Relaxed crystal structures

Rb3Hg2Cl2F5 (I4/mmm), relaxed in r2SCAN:
{"group": "I4/mmm", "cell": {"a": 4.664, "c": 24.227}, "sites": [["Rb", "2a", 0, 0, 0], ["Rb", "4e", 0, 0, 0.1643], ["Hg", "4e", 0, 0, 0.4078], ["Cl", "4e", 0, 0, 0.3038], ["F", "2b", 0, 0, 0.5], ["F", "8g", 0, 0.5, 0.0858]]}

Ba3In2O5ClF (I4mm), relaxed in r2SCAN:
{"group": "I4mm", "cell": {"a": 4.21, "c": 25.273}, "sites": [["Ba", "2a", 0, 0, 0], ["Ba", "2a", 0, 0, 0.1545], ["Ba", "2a", 0, 0, 0.8342], ["In", "2a", 0, 0, 0.5791], ["In", "2a", 0, 0, 0.4139], ["O", "2a", 0, 0, 0.4952], ["O", "4b", 0, 0.5, 0.086], ["O", "4b", 0, 0.5, 0.898], ["F", "2a", 0, 0, 0.6713], ["Cl", "2a", 0, 0, 0.2815]]}
